Relaxed structures: P63/mmc K3As(0001) on P63/mmc MoS2(0001)

1 cell of K3As(0001) on 3 of MoS2(0001), with [2-1-10] along [1-100]; the film is strained by −4.5% and −4.5% in the plane and +1.6% along its normal. The learned potential PET-MAD placed the film on the substrate, for up to three pairs of terminations. DFT then relaxed up to 6 Å on each side of the interface, with the rest of the substrate held and the rest of the film rigid, and the same atoms of each slab alone.

The interface (5 As, 15 K, 12 Mo and 24 S atoms), relaxed in r2SCAN+rVV10:
56
Lattice="0 5.4989 0 -4.7622 -2.7494 0 0 0 64" pbc="T T F"
S -3.176 -1.832 7.701
S -1.589 0.918 7.701
S -0.001 3.667 7.701
Mo -1.59 -0.916 9.256
Mo -3.177 1.833 9.256
Mo -0.002 1.833 9.256
S -3.177 -1.831 10.812
S -1.589 0.918 10.812
S -0.002 3.668 10.812
S -1.587 -0.916 13.862
S -3.175 1.833 13.862
S 0 1.833 13.862
Mo -3.175 -1.833 15.417
Mo -1.587 0.916 15.417
Mo 0 3.666 15.417
S -1.587 -0.916 16.973
S -3.175 1.833 16.973
S 0 1.833 16.973
S -3.175 -1.833 20.063
S -1.587 0.916 20.063
S 0 3.666 20.063
Mo -1.587 -0.916 21.619
Mo -3.175 1.833 21.619
Mo 0 1.833 21.619
S -3.175 -1.833 23.174
S -1.587 0.916 23.174
S 0 3.666 23.174
S -1.593 -0.917 26.228
S -3.176 1.835 26.228
S -0.002 1.83 26.229
Mo -3.178 -1.833 27.788
Mo -1.591 0.916 27.786
Mo -0.003 3.665 27.779
S -1.578 -0.911 29.343
S -3.179 1.819 29.342
S -0.015 1.841 29.342
K -3.181 -1.835 31.93
K -0.01 3.661 33.199
As -1.598 0.911 33.842
K -3.184 -1.834 35.436
K -1.599 0.918 37.201
As -3.186 -1.829 38.921
K -0.011 3.668 38.919
K -1.599 0.919 40.638
K -3.187 -1.832 42.365
As -1.598 0.92 44.084
K -0.014 3.668 44.081
K -3.188 -1.832 45.801
K -1.599 0.918 47.53
As -3.186 -1.829 49.25
K -0.011 3.668 49.248
K -1.599 0.919 50.967
K -3.187 -1.834 52.723
As -1.602 0.914 54.445
K -0.012 3.667 54.454
K -3.192 -1.829 56.26

The strained slab of P63/mmc K3As(0001) alone (5 As and 15 K atoms), relaxed in r2SCAN+rVV10:
20
Lattice="0 5.4989 0 -4.7622 -2.7494 0 0 0 38.4" pbc="T T F"
K -3.207 -1.825 7.033
As -1.611 0.921 8.855
K -0.024 3.672 8.863
K -3.192 -1.826 10.565
K -1.607 0.923 12.309
As -3.194 -1.824 14.028
K -0.018 3.674 14.027
K -1.607 0.924 15.745
K -3.195 -1.827 17.472
As -1.606 0.925 19.192
K -0.021 3.673 19.189
K -3.196 -1.827 20.909
K -1.607 0.923 22.637
As -3.194 -1.824 24.357
K -0.018 3.674 24.355
K -1.607 0.924 26.074
K -3.194 -1.829 27.831
As -1.61 0.919 29.552
K -0.02 3.672 29.561
K -3.2 -1.824 31.367
